Relaxed crystal structures

Ag15CuP16N32 (I-4), relaxed in r2SCANh:
{"group": "I-4", "cell": {"a": 9.681, "c": 14.871}, "sites": [["Cu", "2a", 0, 0, 0], ["Ag", "2b", 0, 0, 0.5], ["Ag", "4f", 0, 0.5, -0.001], ["Ag", "8g", 0.2489, 0.249, 0.2498], ["Ag", "8g", 0.0009, 0.2481, 0.1249], ["Ag", "8g", 0.4997, 0.2496, 0.1244], ["P", "4e", 0, 0, 0.2515], ["P", "2c", 0, 0.5, 0.25], ["P", "2d", 0, 0.5, 0.75], ["P", "8g", 0.249, 0.247, -0.0005], ["P", "8g", 0.2479, -0.0014, 0.125], ["P", "8g", 0.2489, 0.4986, 0.1243], ["N", "8g", 0.183, 0.1186, 0.0587], ["N", "8g", 0.6902, 0.1271, 0.0641], ["N", "8g", 0.1873, 0.6233, 0.0615], ["N", "8g", 0.6909, 0.6285, 0.0629], ["N", "8g", 0.4388, 0.3755, 0.3111], ["N", "8g", 0.9382, 0.3756, 0.3125], ["N", "8g", 0.4396, 0.8739, 0.3129], ["N", "8g", 0.9398, 0.8747, 0.3142]]}

Ag15ZnSiP15N32 (I-4), relaxed in r2SCANh:
{"group": "I-4", "cell": {"a": 9.673, "c": 14.96}, "sites": [["Zn", "2a", 0, 0, 0], ["Ag", "2b", 0, 0, 0.5], ["Ag", "4f", 0, 0.5, -0.0001], ["Ag", "8g", 0.247, 0.2496, 0.2494], ["Ag", "8g", 0.0007, 0.2541, 0.1287], ["Ag", "8g", 0.4994, 0.2496, 0.1243], ["P", "4e", 0, 0, 0.2527], ["Si", "2c", 0, 0.5, 0.25], ["P", "2d", 0, 0.5, 0.75], ["P", "8g", 0.25, 0.2468, -0.0019], ["P", "8g", 0.2478, -0.0027, 0.1257], ["P", "8g", 0.2499, 0.4957, 0.1236], ["N", "8g", 0.1791, 0.1148, 0.0561], ["N", "8g", 0.6908, 0.1276, 0.0649], ["N", "8g", 0.187, 0.6222, 0.0614], ["N", "8g", 0.6886, 0.6299, 0.0606], ["N", "8g", 0.439, 0.3775, 0.3123], ["N", "8g", 0.9342, 0.3701, 0.315], ["N", "8g", 0.4396, 0.8733, 0.3128], ["N", "8g", 0.9396, 0.8764, 0.3158]]}

Ag15MgSiP15N32 (P1), relaxed in r2SCANh:
{"group": "P1", "cell": {"a": 9.694, "b": 9.698, "c": 10.127, "alpha": 61.35, "beta": 61.44, "gamma": 89.98}, "sites": [["Mg", "1a", 0.0045, 0.0043, -0.005], ["Ag", "1a", 0.4995, 0, -0.0002], ["Ag", "1a", 0.0027, 0.4989, -0.001], ["Ag", "1a", 0.499, 0.4969, 0.0007], ["Ag", "1a", 0.8798, 0.1277, 0.2517], ["Ag", "1a", 0.3761, 0.1272, 0.2462], ["Ag", "1a", 0.871, 0.619, 0.2533], ["Ag", "1a", 0.3772, 0.6246, 0.2478], ["Ag", "1a", 0.002, -0.0002, 0.4972], ["Ag", "1a", 0.4999, -0.0009, 0.4996], ["Ag", "1a", 0.0009, 0.4995, 0.5], ["Ag", "1a", 0.4984, 0.4989, 0.503], ["Ag", "1a", 0.8731, 0.1281, 0.7462], ["Ag", "1a", 0.3826, 0.1259, 0.7472], ["Ag", "1a", 0.874, 0.6238, 0.7518], ["Ag", "1a", 0.3751, 0.621, 0.7535], ["Si", "1a", 0.2505, 0.2478, -0.0012], ["P", "1a", 0.752, 0.2485, 0.0012], ["P", "1a", 0.2472, 0.7488, 0.0025], ["P", "1a", 0.7523, 0.7524, -0.0021], ["P", "1a", 0.25, 0.2506, 0.5011], ["P", "1a", 0.7528, 0.25, 0.4986], ["P", "1a", 0.2497, 0.7508, 0.4974], ["P", "1a", 0.7497, 0.7467, 0.5017], ["P", "1a", 0.1217, 0.8716, 0.2495], ["P", "1a", 0.6261, 0.8765, 0.2499], ["P", "1a", 0.1278, 0.374, 0.2511], ["P", "1a", 0.6254, 0.3755, 0.2505], ["P", "1a", 0.1241, 0.8749, 0.7492], ["P", "1a", 0.6242, 0.8745, 0.7494], ["P", "1a", 0.1268, 0.3778, 0.749], ["P", "1a", 0.6284, 0.3718, 0.7493], ["N", "1a", 0.1175, 0.0514, 0.1162], ["N", "1a", 0.6259, 0.0629, 0.1284], ["N", "1a", 0.126, 0.5615, 0.1261], ["N", "1a", 0.6279, 0.5651, 0.1277], ["N", "1a", 0.1242, 0.0626, 0.6298], ["N", "1a", 0.6292, 0.0628, 0.6222], ["N", "1a", 0.1269, 0.5632, 0.6192], ["N", "1a", 0.6277, 0.5602, 0.6262], ["N", "1a", 0.7635, 0.8276, 0.1119], ["N", "1a", 0.2472, 0.8068, 0.1289], ["N", "1a", 0.7487, 0.3134, 0.125], ["N", "1a", 0.2474, 0.3088, 0.1334], ["N", "1a", 0.747, 0.8104, 0.6263], ["N", "1a", 0.248, 0.8142, 0.6232], ["N", "1a", 0.7553, 0.315, 0.6193], ["N", "1a", 0.2457, 0.3065, 0.6316], ["N", "1a", 0.1741, 0.8749, 0.8858], ["N", "1a", 0.6856, 0.8724, 0.8761], ["N", "1a", 0.1892, 0.3823, 0.867], ["N", "1a", 0.697, 0.3736, 0.8698], ["N", "1a", 0.1866, 0.8739, 0.3721], ["N", "1a", 0.6923, 0.8739, 0.3717], ["N", "1a", 0.1858, 0.3737, 0.3795], ["N", "1a", 0.6881, 0.3726, 0.3756], ["N", "1a", 0.9402, 0.2381, 0.8856], ["N", "1a", 0.4469, 0.2483, 0.8713], ["N", "1a", 0.9375, 0.7521, 0.8723], ["N", "1a", 0.4348, 0.7555, 0.871], ["N", "1a", 0.9391, 0.2512, 0.3753], ["N", "1a", 0.4375, 0.2527, 0.376], ["N", "1a", 0.9354, 0.746, 0.3768], ["N", "1a", 0.4396, 0.7527, 0.3733]]}

Ag15ZnSiP15N32 (P1), relaxed in r2SCANh:
{"group": "P1", "cell": {"a": 9.669, "b": 9.676, "c": 10.134, "alpha": 61.43, "beta": 61.55, "gamma": 89.98}, "sites": [["Zn", "1a", 0.003, 0.0024, 0.0012], ["Ag", "1a", 0.4986, -0.0017, 0.0017], ["Ag", "1a", 0.0041, 0.4996, -0.0037], ["Ag", "1a", 0.4989, 0.4964, 0.0004], ["Ag", "1a", 0.8779, 0.1257, 0.2531], ["Ag", "1a", 0.3769, 0.1271, 0.2445], ["Ag", "1a", 0.872, 0.6201, 0.2535], ["Ag", "1a", 0.3788, 0.6257, 0.2464], ["Ag", "1a", 0.001, -0.0005, 0.4968], ["Ag", "1a", 0.4993, 0.0003, 0.5001], ["Ag", "1a", 0.0014, 0.4974, 0.5004], ["Ag", "1a", 0.5009, 0.4998, 0.502], ["Ag", "1a", 0.8758, 0.1271, 0.746], ["Ag", "1a", 0.38, 0.1268, 0.7468], ["Ag", "1a", 0.874, 0.6228, 0.7531], ["Ag", "1a", 0.374, 0.6211, 0.7542], ["Si", "1a", 0.2501, 0.2465, -0.002], ["P", "1a", 0.7537, 0.2471, 0.0014], ["P", "1a", 0.2458, 0.7491, 0.0026], ["P", "1a", 0.7536, 0.7539, -0.0027], ["P", "1a", 0.2523, 0.2526, 0.4968], ["P", "1a", 0.7527, 0.2499, 0.4988], ["P", "1a", 0.2497, 0.7508, 0.4974], ["P", "1a", 0.7479, 0.7447, 0.5055], ["P", "1a", 0.1194, 0.8687, 0.2517], ["P", "1a", 0.6266, 0.8761, 0.2518], ["P", "1a", 0.1275, 0.3741, 0.2493], ["P", "1a", 0.6276, 0.3764, 0.2487], ["P", "1a", 0.1245, 0.8777, 0.747], ["P", "1a", 0.6232, 0.8748, 0.7509], ["P", "1a", 0.1291, 0.3772, 0.7465], ["P", "1a", 0.6282, 0.3697, 0.7508], ["N", "1a", 0.1145, 0.0491, 0.1167], ["N", "1a", 0.627, 0.0623, 0.1298], ["N", "1a", 0.1251, 0.5617, 0.1239], ["N", "1a", 0.6301, 0.5664, 0.1263], ["N", "1a", 0.1272, 0.065, 0.6236], ["N", "1a", 0.6285, 0.0628, 0.623], ["N", "1a", 0.1266, 0.5628, 0.6195], ["N", "1a", 0.6259, 0.558, 0.63], ["N", "1a", 0.7655, 0.828, 0.113], ["N", "1a", 0.2446, 0.8048, 0.1307], ["N", "1a", 0.7518, 0.3144, 0.1231], ["N", "1a", 0.2463, 0.3075, 0.1326], ["N", "1a", 0.7457, 0.809, 0.6295], ["N", "1a", 0.248, 0.8145, 0.6231], ["N", "1a", 0.7555, 0.3143, 0.6197], ["N", "1a", 0.2498, 0.311, 0.6244], ["N", "1a", 0.1735, 0.8776, 0.8848], ["N", "1a", 0.6846, 0.8733, 0.8776], ["N", "1a", 0.1911, 0.3814, 0.8647], ["N", "1a", 0.6981, 0.3717, 0.8704], ["N", "1a", 0.1864, 0.874, 0.3716], ["N", "1a", 0.6893, 0.8714, 0.3769], ["N", "1a", 0.1878, 0.3758, 0.3752], ["N", "1a", 0.6886, 0.373, 0.3751], ["N", "1a", 0.9424, 0.2354, 0.8849], ["N", "1a", 0.4466, 0.2454, 0.8731], ["N", "1a", 0.9383, 0.7547, 0.8703], ["N", "1a", 0.4337, 0.7559, 0.872], ["N", "1a", 0.9388, 0.2508, 0.375], ["N", "1a", 0.4399, 0.2543, 0.3717], ["N", "1a", 0.9333, 0.7431, 0.3816], ["N", "1a", 0.4398, 0.7527, 0.373]]}

Ag15ZnSiP15N32 (I-4), relaxed in PBEsol:
{"group": "I-4", "cell": {"a": 9.574, "c": 15.166}, "sites": [["Zn", "2a", 0, 0, 0], ["Ag", "2b", 0, 0, 0.5], ["Ag", "4f", 0, 0.5, -0.0023], ["Ag", "8g", 0.25, 0.2483, 0.2494], ["Ag", "8g", 0.0015, 0.2528, 0.128], ["Ag", "8g", 0.5003, 0.2484, 0.1252], ["P", "4e", 0, 0, 0.2517], ["P", "2c", 0, 0.5, 0.25], ["Si", "2d", 0, 0.5, 0.75], ["P", "8g", 0.2466, 0.2467, -0.0016], ["P", "8g", 0.2469, 0.0006, 0.1254], ["P", "8g", 0.249, 0.4987, 0.1237], ["N", "8g", 0.1716, 0.1151, 0.0553], ["N", "8g", 0.6872, 0.1255, 0.0645], ["N", "8g", 0.1829, 0.6241, 0.0614], ["N", "8g", 0.6892, 0.6299, 0.0624], ["N", "8g", 0.4339, 0.3784, 0.313], ["N", "8g", 0.935, 0.375, 0.3123], ["N", "8g", 0.4303, 0.8687, 0.3159], ["N", "8g", 0.9361, 0.8754, 0.3151]]}

Ag15ZnGeP15N32 (I-4), relaxed in r2SCANh:
{"group": "I-4", "cell": {"a": 9.691, "c": 14.982}, "sites": [["Zn", "2a", 0, 0, 0], ["Ag", "2b", 0, 0, 0.5], ["Ag", "4f", 0, 0.5, -0.0033], ["Ag", "8g", 0.2487, 0.2505, 0.2504], ["Ag", "8g", 0.0011, 0.2534, 0.1284], ["Ag", "8g", 0.5012, 0.2517, 0.1239], ["P", "4e", 0, 0, 0.252], ["P", "2c", 0, 0.5, 0.25], ["Ge", "2d", 0, 0.5, 0.75], ["P", "8g", 0.2454, 0.2467, -0.0023], ["P", "8g", 0.2443, 0.002, 0.1242], ["P", "8g", 0.2483, 0.4986, 0.1233], ["N", "8g", 0.1724, 0.1148, 0.0532], ["N", "8g", 0.6915, 0.1249, 0.0656], ["N", "8g", 0.1871, 0.6245, 0.0611], ["N", "8g", 0.6953, 0.6299, 0.0618], ["N", "8g", 0.4388, 0.3789, 0.313], ["N", "8g", 0.9396, 0.3753, 0.3124], ["N", "8g", 0.4257, 0.864, 0.3195], ["N", "8g", 0.9413, 0.8753, 0.3158]]}

Ag15ZnTiP15N32 (I-4), relaxed in r2SCANh:
{"group": "I-4", "cell": {"a": 9.687, "c": 15.072}, "sites": [["Zn", "2a", 0, 0, 0], ["Ag", "2b", 0, 0, 0.5], ["Ag", "4f", 0, 0.5, -0.0035], ["Ag", "8g", 0.25, 0.2503, 0.2511], ["Ag", "8g", 0.0014, 0.2547, 0.1287], ["Ag", "8g", 0.5005, 0.2484, 0.1261], ["P", "4e", 0, 0, 0.2516], ["P", "2c", 0, 0.5, 0.25], ["Ti", "2d", 0, 0.5, 0.75], ["P", "8g", 0.2446, 0.2473, -0.0026], ["P", "8g", 0.2408, 0.0034, 0.1222], ["P", "8g", 0.2487, 0.4989, 0.1232], ["N", "8g", 0.1695, 0.115, 0.0512], ["N", "8g", 0.6913, 0.1236, 0.0652], ["N", "8g", 0.188, 0.6251, 0.0613], ["N", "8g", 0.6955, 0.63, 0.0618], ["N", "8g", 0.4386, 0.3798, 0.3138], ["N", "8g", 0.9401, 0.375, 0.3124], ["N", "8g", 0.4245, 0.8593, 0.3218], ["N", "8g", 0.9411, 0.8758, 0.3157]]}

Ag15InGaP15N32 (I-4), relaxed in r2SCANh:
{"group": "I-4", "cell": {"a": 9.745, "c": 14.974}, "sites": [["In", "2a", 0, 0, 0], ["Ag", "2b", 0, 0, 0.5], ["Ag", "4f", 0, 0.5, -0.004], ["Ag", "8g", 0.251, 0.2515, 0.2504], ["Ag", "8g", 0, 0.2584, 0.1299], ["Ag", "8g", 0.502, 0.251, 0.1269], ["P", "4e", 0, 0, 0.2498], ["P", "2c", 0, 0.5, 0.25], ["Ga", "2d", 0, 0.5, 0.75], ["P", "8g", 0.2453, 0.2512, -0.0035], ["P", "8g", 0.247, 0.0054, 0.1243], ["P", "8g", 0.2498, 0.4997, 0.124], ["N", "8g", 0.1742, 0.1185, 0.0525], ["N", "8g", 0.6901, 0.1215, 0.0646], ["N", "8g", 0.1905, 0.6266, 0.0627], ["N", "8g", 0.6956, 0.6274, 0.0612], ["N", "8g", 0.44, 0.3806, 0.3173], ["N", "8g", 0.9412, 0.3747, 0.3123], ["N", "8g", 0.4202, 0.8614, 0.3208], ["N", "8g", 0.9424, 0.8761, 0.314]]}

Ag15CuNbP15N32 (I-4), relaxed in r2SCANh:
{"group": "I-4", "cell": {"a": 9.706, "c": 15.088}, "sites": [["Cu", "2a", 0, 0, 0], ["Ag", "2b", 0, 0, 0.5], ["Ag", "4f", 0, 0.5, -0.0017], ["Ag", "8g", 0.2491, 0.252, 0.2518], ["Ag", "8g", 0.001, 0.2519, 0.1266], ["Ag", "8g", 0.5003, 0.2512, 0.1241], ["P", "4e", 0, 0, 0.2512], ["P", "2c", 0, 0.5, 0.25], ["Nb", "2d", 0, 0.5, 0.75], ["P", "8g", 0.245, 0.2478, -0.0021], ["P", "8g", 0.237, 0.0037, 0.1196], ["P", "8g", 0.2487, 0.4992, 0.1236], ["N", "8g", 0.1722, 0.1187, 0.052], ["N", "8g", 0.6906, 0.1233, 0.0649], ["N", "8g", 0.189, 0.6254, 0.0617], ["N", "8g", 0.6945, 0.6284, 0.0616], ["N", "8g", 0.4394, 0.3783, 0.3129], ["N", "8g", 0.9401, 0.3752, 0.3126], ["N", "8g", 0.4246, 0.8573, 0.3229], ["N", "8g", 0.941, 0.8756, 0.315]]}

Ag15CuTaP15N32 (I-4), relaxed in r2SCANh:
{"group": "I-4", "cell": {"a": 9.707, "c": 15.087}, "sites": [["Cu", "2a", 0, 0, 0], ["Ag", "2b", 0, 0, 0.5], ["Ag", "4f", 0, 0.5, -0.0015], ["Ag", "8g", 0.2488, 0.2522, 0.2518], ["Ag", "8g", 0.0011, 0.2519, 0.1265], ["Ag", "8g", 0.5005, 0.2513, 0.1238], ["P", "4e", 0, 0, 0.2512], ["P", "2c", 0, 0.5, 0.25], ["Ta", "2d", 0, 0.5, 0.75], ["P", "8g", 0.2451, 0.2477, -0.002], ["P", "8g", 0.237, 0.0035, 0.1196], ["P", "8g", 0.2488, 0.4992, 0.1236], ["N", "8g", 0.1724, 0.1186, 0.052], ["N", "8g", 0.6907, 0.1235, 0.0649], ["N", "8g", 0.1891, 0.6253, 0.0617], ["N", "8g", 0.6944, 0.6285, 0.0617], ["N", "8g", 0.4393, 0.3784, 0.3129], ["N", "8g", 0.9401, 0.3752, 0.3126], ["N", "8g", 0.4251, 0.8572, 0.3228], ["N", "8g", 0.941, 0.8756, 0.315]]}

Ag15GaBP15N32 (I-4), relaxed in r2SCANh:
{"group": "I-4", "cell": {"a": 9.615, "c": 14.934}, "sites": [["Ga", "2a", 0, 0, 0], ["Ag", "2b", 0, 0, 0.5], ["Ag", "4f", 0, 0.5, -0.0059], ["Ag", "8g", 0.2515, 0.2429, 0.2474], ["Ag", "8g", 0.001, 0.2532, 0.1297], ["Ag", "8g", 0.4982, 0.2431, 0.1279], ["P", "4e", 0, 0, 0.254], ["P", "2c", 0, 0.5, 0.25], ["B", "2d", 0, 0.5, 0.75], ["P", "8g", 0.247, 0.2449, -0.0023], ["P", "8g", 0.2519, -0.0032, 0.1303], ["P", "8g", 0.248, 0.4975, 0.1231], ["N", "8g", 0.1721, 0.1094, 0.055], ["N", "8g", 0.6926, 0.1285, 0.0662], ["N", "8g", 0.1837, 0.6221, 0.0601], ["N", "8g", 0.6941, 0.6329, 0.0629], ["N", "8g", 0.4364, 0.3792, 0.3112], ["N", "8g", 0.9376, 0.375, 0.312], ["N", "8g", 0.4408, 0.8755, 0.3117], ["N", "8g", 0.9395, 0.8753, 0.3174]]}

Ag15ScInP15N32 (I-4), relaxed in r2SCANh:
{"group": "I-4", "cell": {"a": 9.767, "c": 15.052}, "sites": [["In", "2a", 0, 0, 0], ["Ag", "2b", 0, 0, 0.5], ["Ag", "4f", 0, 0.5, -0.0045], ["Ag", "8g", 0.2505, 0.2545, 0.2524], ["Ag", "8g", 0.0001, 0.2593, 0.1302], ["Ag", "8g", 0.5012, 0.2526, 0.127], ["P", "4e", 0, 0, 0.2495], ["P", "2c", 0, 0.5, 0.25], ["Sc", "2d", 0, 0.5, 0.75], ["P", "8g", 0.2425, 0.2527, -0.0046], ["P", "8g", 0.2433, 0.0098, 0.1223], ["P", "8g", 0.2495, 0.5006, 0.1237], ["N", "8g", 0.1702, 0.12, 0.05], ["N", "8g", 0.6893, 0.1178, 0.0651], ["N", "8g", 0.192, 0.6294, 0.0635], ["N", "8g", 0.6981, 0.6258, 0.0597], ["N", "8g", 0.4417, 0.3809, 0.318], ["N", "8g", 0.9424, 0.3747, 0.3125], ["N", "8g", 0.411, 0.8543, 0.3245], ["N", "8g", 0.9434, 0.8764, 0.3141]]}

Ag15CuNbP15N32 (P1), relaxed in r2SCANh:
{"group": "P1", "cell": {"a": 9.714, "b": 9.738, "c": 10.18, "alpha": 61.52, "beta": 61.73, "gamma": 90.14}, "sites": [["Cu", "1a", -0.0112, -0.0346, 0.0237], ["Ag", "1a", 0.497, -0.0058, 0.0042], ["Ag", "1a", -0.0022, 0.5021, 0.0017], ["Ag", "1a", 0.5023, 0.5001, -0.0022], ["Ag", "1a", 0.874, 0.1231, 0.251], ["Ag", "1a", 0.3797, 0.1272, 0.2469], ["Ag", "1a", 0.8705, 0.622, 0.2517], ["Ag", "1a", 0.3814, 0.6266, 0.2452], ["Ag", "1a", 0, -0.0006, 0.4972], ["Ag", "1a", 0.4993, 0.0011, 0.4996], ["Ag", "1a", -0.0003, 0.4966, 0.5009], ["Ag", "1a", 0.4984, 0.5018, 0.5006], ["Ag", "1a", 0.8769, 0.1203, 0.7562], ["Ag", "1a", 0.3722, 0.1216, 0.7499], ["Ag", "1a", 0.8749, 0.6263, 0.752], ["Ag", "1a", 0.3729, 0.6259, 0.7508], ["Nb", "1a", 0.2446, 0.2427, 0.0011], ["P", "1a", 0.753, 0.2525, -0.0018], ["P", "1a", 0.2468, 0.7474, 0.0016], ["P", "1a", 0.7528, 0.7535, -0.0022], ["P", "1a", 0.2504, 0.2532, 0.5016], ["P", "1a", 0.7537, 0.2487, 0.4989], ["P", "1a", 0.2497, 0.7566, 0.4914], ["P", "1a", 0.7446, 0.7423, 0.5068], ["P", "1a", 0.1113, 0.8574, 0.2579], ["P", "1a", 0.6272, 0.8785, 0.2488], ["P", "1a", 0.1234, 0.3772, 0.2599], ["P", "1a", 0.6261, 0.3767, 0.2507], ["P", "1a", 0.1255, 0.8785, 0.7466], ["P", "1a", 0.6236, 0.8741, 0.7504], ["P", "1a", 0.1206, 0.3858, 0.738], ["P", "1a", 0.6387, 0.3734, 0.7415], ["N", "1a", 0.0948, 0.0285, 0.1293], ["N", "1a", 0.6289, 0.0656, 0.127], ["N", "1a", 0.1248, 0.5604, 0.1266], ["N", "1a", 0.6303, 0.5658, 0.1268], ["N", "1a", 0.1293, 0.0659, 0.6236], ["N", "1a", 0.6293, 0.0623, 0.6236], ["N", "1a", 0.1266, 0.5722, 0.6081], ["N", "1a", 0.6234, 0.5558, 0.6289], ["N", "1a", 0.7591, 0.8251, 0.1153], ["N", "1a", 0.2423, 0.8013, 0.1325], ["N", "1a", 0.748, 0.3147, 0.125], ["N", "1a", 0.2483, 0.3124, 0.1456], ["N", "1a", 0.7431, 0.8078, 0.6294], ["N", "1a", 0.2469, 0.8175, 0.6187], ["N", "1a", 0.763, 0.3157, 0.6148], ["N", "1a", 0.248, 0.3164, 0.6252], ["N", "1a", 0.1823, 0.8728, 0.8784], ["N", "1a", 0.6853, 0.8722, 0.8764], ["N", "1a", 0.1824, 0.3979, 0.8548], ["N", "1a", 0.6915, 0.3746, 0.872], ["N", "1a", 0.1847, 0.8776, 0.367], ["N", "1a", 0.6851, 0.8679, 0.38], ["N", "1a", 0.1828, 0.3768, 0.3851], ["N", "1a", 0.6891, 0.3714, 0.3763], ["N", "1a", 0.938, 0.2544, 0.8724], ["N", "1a", 0.4612, 0.2441, 0.8587], ["N", "1a", 0.9384, 0.756, 0.8708], ["N", "1a", 0.4349, 0.7533, 0.8737], ["N", "1a", 0.9396, 0.2503, 0.3751], ["N", "1a", 0.4377, 0.2567, 0.375], ["N", "1a", 0.927, 0.7311, 0.3942], ["N", "1a", 0.4389, 0.7589, 0.3684]]}
